Relaxed surfaces of Ga4Co2O9 (C2/m)

Miller indices refer to the conventional cell with roughly a = 12.0 Å, b = 9.0 Å, c = 5.8 Å, beta = 103.7°. A slab's termination, or an adsorbate's site, needn't be the most stable one. Unless it was free, the lattice is the bulk crystal's, which may come from another functional.

A (130) slab (16 Co, 32 Ga and 72 O atoms), relaxed in r2SCAN+U:
120
Lattice="5.7477 0 0 -1.4633 18.0423 0 0 0 25.6389" pbc="T T F"
O 4.557 0.45 6.996
O -0.061 6.575 7.03
O 1.529 12.624 6.956
Co 4.422 2.072 7.615
Co -0.009 8.186 7.705
Ga 1.531 14.245 7.687
O 4.351 3.993 7.807
O 1.411 16.07 7.874
Ga 0.125 5.041 8.041
O 0.067 10.087 8.097
Ga 3.047 17.053 8.106
O 1.496 3.812 8.18
O 2.99 10.034 8.232
Ga 1.542 11.249 8.158
O 4.396 15.774 8.195
O 3.173 1.954 8.912
O 1.156 7.7 8.964
O 5.44 1.949 9.065
Ga 3.052 4.228 9.127
O 4.555 8.191 9.089
Ga 2.746 8.399 9.124
O 0.277 14.105 9.139
Ga 1.432 1.863 9.221
O 2.593 13.976 9.196
Ga 4.297 13.816 9.299
Co 0.087 15.985 9.39
Co 4.515 10.075 9.481
O 2.932 5.948 9.801
O -0.025 17.941 9.757
O -0.07 5.535 9.874
O 4.393 11.966 9.903
O 2.839 17.667 9.869
O 1.459 11.762 9.966
Co 4.263 1.445 10.384
Ga 0.024 7.319 10.468
Co 1.446 13.542 10.552
O 1.528 3.126 10.82
O 4.084 3.315 10.841
O 3.063 9.429 10.834
O -1.222 15.363 10.788
O -0.095 9.457 10.95
O 1.315 15.43 10.944
Ga 0.002 4.144 11.047
Ga 2.937 16.312 11.056
Ga 1.483 10.441 11.188
Ga 1.344 0.266 11.535
Ga 2.811 6.25 11.563
Ga 4.277 12.298 11.695
O 5.5 1.14 11.814
O 2.976 1.173 11.812
O 1.241 7.161 11.924
O 4.43 7.235 11.919
O 0.175 13.226 11.977
O 2.7 13.244 11.96
Co 2.805 2.996 12.256
Co 4.315 9.101 12.349
Ga -0.045 15.168 12.396
O 2.79 4.845 12.718
O -0.04 4.887 12.751
O 2.879 16.845 12.817
O -0.058 17.013 12.822
O 4.325 10.928 12.888
O 1.494 10.971 12.921
Ga 4.329 0.648 13.243
Co -0.031 6.714 13.29
Co 1.479 12.819 13.383
O 1.585 2.571 13.679
O 4.109 2.59 13.662
O -0.145 8.581 13.72
O 3.043 8.655 13.715
O 1.309 14.642 13.827
O 4.532 14.675 13.825
Ga 0.008 3.518 13.944
Ga 1.473 9.566 14.076
Ga 2.94 15.55 14.104
Ga 2.802 5.375 14.451
Ga 4.283 11.672 14.591
Ga -0.116 17.546 14.583
O 2.969 0.386 14.695
O 4.379 6.358 14.689
O 1.221 6.387 14.805
O 0.201 12.5 14.798
O 2.756 12.69 14.819
O 5.506 0.453 14.851
Co 2.839 2.274 15.087
Ga 4.261 8.497 15.171
Co 0.022 14.37 15.255
O -0.108 3.85 15.736
O 2.826 4.054 15.673
O 1.353 9.868 15.838
O 4.354 10.281 15.765
O -0.017 16.191 15.77
O 2.846 15.917 15.882
Co -0.231 5.741 16.158
Co 2.735 17.873 16.249
Ga -0.013 2 16.339
O 1.692 1.84 16.443
Ga 2.852 13.953 16.418
O 4.007 1.71 16.5
Ga 1.538 7.416 16.515
Ga 1.233 11.588 16.511
O -0.271 7.625 16.55
O 4.592 13.867 16.574
O 3.128 8.115 16.675
O 1.111 13.862 16.726
O 5.636 0.042 17.444
O 1.295 5.781 17.407
Ga 2.742 4.566 17.481
O 4.218 5.729 17.541
O 2.789 12.003 17.458
Ga -0.226 16.805 17.533
Ga 4.16 10.775 17.598
O -0.066 11.823 17.832
O 1.411 17.788 17.765
Co 4.294 7.63 17.934
Ga 2.754 1.57 17.952
Co -0.137 13.744 18.024
O 4.345 9.241 18.609
O -0.272 15.366 18.642
O 2.755 3.191 18.683

A (10-1) slab (16 Co, 32 Ga and 72 O atoms), relaxed in r2SCAN+U:
120
Lattice="8.9635 0 0 0 12.0046 0 0 0 24.6321" pbc="T T F"
O 4.482 3.786 7.305
O 1.482 3.859 7.314
O 7.481 3.859 7.314
O 3.008 9.231 7.333
O 5.956 9.231 7.333
O 0 9.306 7.42
O 0 6.718 7.611
O 2.979 6.562 7.738
O 5.984 6.562 7.738
O 1.508 0.064 7.844
O 7.456 0.064 7.844
Co 1.449 2.127 7.844
Co 7.515 2.127 7.844
Ga 4.482 7.777 7.823
Ga 1.534 7.926 7.766
Ga 7.43 7.926 7.766
O 4.482 0.108 7.851
Ga 4.482 2.032 8.014
Ga 0 4.915 8.228
Ga 2.952 10.89 8.172
Ga 6.012 10.89 8.172
Ga 0 10.981 8.209
Co 2.978 4.57 8.367
Co 5.986 4.57 8.367
O 0 2.377 8.903
O 2.881 2.595 8.93
O 6.082 2.595 8.93
O 1.488 4.912 9.535
O 7.476 4.912 9.535
O 1.551 8.527 9.508
O 7.412 8.527 9.508
O 4.482 8.567 9.515
O 4.482 4.842 9.572
O 2.959 10.732 10.109
O 6.005 10.732 10.109
O 0 10.777 10.155
Ga 0 8.771 10.558
Co 3.003 8.853 10.616
Co 5.961 8.853 10.616
O 4.482 1.09 10.686
O 1.489 1.004 10.819
O 7.475 1.004 10.819
Ga 0 2.022 10.768
Ga 2.939 2.061 10.767
Ga 6.024 2.061 10.767
Ga 1.525 5.971 11.015
Ga 4.482 6.02 10.995
Ga 7.438 5.971 11.015
O 0 6.935 11.044
O 2.991 7.027 11.034
O 5.972 7.027 11.034
Co 1.476 11.194 11.346
Ga 4.482 11.232 11.345
Co 7.487 11.194 11.346
O 4.482 9.342 11.815
O 1.524 9.377 11.813
O 7.44 9.377 11.813
O 0 3.308 12.062
O 2.96 3.266 12.092
O 6.003 3.266 12.092
O 2.96 11.508 12.54
O 6.003 11.508 12.54
O 0 11.465 12.57
O 1.524 5.396 12.819
O 4.482 5.431 12.817
O 7.44 5.396 12.819
Ga 4.482 3.542 13.287
Co 1.476 3.579 13.286
Co 7.487 3.579 13.286
O 2.991 7.746 13.598
O 5.972 7.746 13.598
O 0 7.838 13.588
Ga 1.525 8.802 13.617
Ga 4.482 8.754 13.637
Ga 7.438 8.802 13.617
O 1.489 1.764 13.813
O 7.475 1.764 13.813
Ga 0 0.747 13.864
Ga 2.939 0.708 13.865
Ga 6.024 0.708 13.865
O 4.482 1.679 13.946
Co 3.003 5.921 14.016
Co 5.961 5.921 14.016
Ga 0 6.002 14.074
O 0 3.996 14.477
O 2.959 4.042 14.523
O 6.005 4.042 14.523
O 1.551 6.247 15.124
O 4.482 6.207 15.117
O 7.412 6.247 15.124
O 1.488 9.862 15.097
O 4.482 9.932 15.06
O 7.476 9.862 15.097
O 2.881 0.174 15.702
O 6.082 0.174 15.702
O 0 0.392 15.729
Co 2.978 10.203 16.265
Co 5.986 10.203 16.265
Ga 0 3.792 16.423
Ga 0 9.858 16.404
Ga 2.952 3.883 16.46
Ga 6.012 3.883 16.46
Ga 4.482 0.737 16.618
Co 1.449 0.642 16.788
Co 7.515 0.642 16.788
O 1.508 2.705 16.788
O 4.482 2.661 16.781
O 7.456 2.705 16.788
Ga 4.482 6.996 16.81
Ga 1.534 6.847 16.866
Ga 7.43 6.847 16.866
O 2.979 8.212 16.894
O 5.984 8.212 16.894
O 0 8.055 17.021
O 0 5.468 17.212
O 3.008 5.542 17.299
O 5.956 5.542 17.299
O 1.482 10.914 17.318
O 7.481 10.914 17.318
O 4.482 10.987 17.327

A (11-2) slab (16 Co, 32 Ga and 72 O atoms), relaxed in r2SCAN+U:
120
Lattice="7.4875 0 0 3.1484 14.6473 0 0 0 24.8557" pbc="T T F"
O 1.949 7.288 6.938
O 0.326 0.182 6.98
O 2.649 2.519 7.109
Ga 1.051 1.829 7.299
O 8.067 12.348 7.34
Co 9.171 13.654 7.51
O 6.143 4.689 7.616
Co 3.027 8.553 7.573
O 4.568 9.566 7.557
O 5.171 12.292 7.992
Ga 1.683 5.966 8.052
O 4.924 0.162 8.216
O 3.339 5.137 8.171
O 2.188 10.023 8.249
Ga 5.072 6.015 8.272
Ga 4.397 13.894 8.255
Ga 3.781 11.044 8.437
O 6.318 7.434 8.483
Ga 3.399 3.318 8.563
Ga 6.886 11.929 8.642
O 7.653 2.564 8.659
O 2.776 12.883 8.81
O 3.832 7.722 9.028
O 6.835 10.134 9.069
O 5.055 2.928 9.247
Co 6.625 4.011 9.249
Co 5.355 8.888 9.187
O 8.116 5.263 9.349
O 2.036 0.443 9.376
Ga 5.337 1.188 9.637
Ga 8.48 9.684 9.662
O 8.636 7.865 9.918
O 5.669 5.471 10.079
Co 7.07 6.747 10.117
O 4.233 10.256 10.05
O 6.973 0.629 10.244
Co 0.943 1.821 10.219
O 2.439 3.022 10.253
O 7.155 12.799 10.295
Ga 2.822 7.556 10.624
Ga 10.176 13.51 10.632
O 5.923 8.065 10.839
Ga 5.967 14.188 10.928
O 7.415 3.271 10.991
O 2.947 5.76 10.979
O 4.409 13.006 11.038
Ga 1.43 4.569 11.134
O 4.26 0.859 11.211
O 8.917 10.666 11.217
Ga 4.566 11.235 11.523
Ga 4.603 5.264 11.586
O 1.747 1.085 11.831
O 7.724 5.93 11.76
Co 3.21 2.303 11.983
O 4.662 3.499 12.022
O 6.272 10.826 11.98
Co 7.734 11.984 11.954
O 3.162 8.479 12.141
O 9.148 13.262 12.124
Ga 6.355 9.039 12.323
Ga 6.358 3.081 12.532
O 2.063 3.641 12.714
O 6.713 13.505 12.732
O 8.05 8.621 12.834
Co 4.978 0.136 12.901
O 6.441 1.294 12.875
Co 9.502 9.816 12.873
O 3.478 11.034 13.025
O 4.988 6.19 13.095
Ga 0.658 0.885 13.333
Ga 8.109 6.855 13.27
O 3.796 1.454 13.639
O 8.453 11.261 13.644
Ga 3.794 7.55 13.722
O 3.964 13.761 13.818
O 2.278 6.359 13.877
O 5.297 8.848 13.865
Ga 9.893 12.579 13.928
O 6.79 4.054 14.017
Ga 2.403 4.563 14.231
Ga 5.684 13.257 14.223
O 2.786 9.098 14.603
Co 4.282 10.299 14.637
O 5.74 11.491 14.612
O 8.706 13.968 14.561
Co 5.642 5.372 14.739
O 0.992 1.863 14.805
O 7.044 6.648 14.777
O 4.076 4.255 14.938
Ga 4.233 2.436 15.194
Ga 7.376 10.932 15.218
O 4.596 6.857 15.507
O 3.188 11.676 15.48
Co 6.087 8.108 15.606
O 7.657 9.191 15.609
Co 7.358 3.231 15.668
O 5.878 1.986 15.787
O 1.393 4.398 15.827
O 5.597 13.884 16.045
Ga 5.826 0.191 16.214
O 5.06 9.555 16.197
Ga 9.313 8.802 16.293
Ga 1.443 1.076 16.419
O 6.394 4.686 16.373
O 3.037 2.096 16.607
Ga 7.641 6.104 16.583
O 7.788 11.957 16.64
Ga 3.976 12.873 16.601
O 1.886 6.983 16.685
Ga 3.542 6.153 16.804
O 3.202 14.475 16.864
O 6.57 7.431 17.239
O 0.657 2.553 17.298
Co 2.198 3.566 17.283
Co 6.69 13.113 17.346
O 7.794 14.419 17.515
Ga 4.174 10.291 17.557
O 2.575 9.601 17.747
O 3.276 4.831 17.917
O 4.898 11.937 17.876
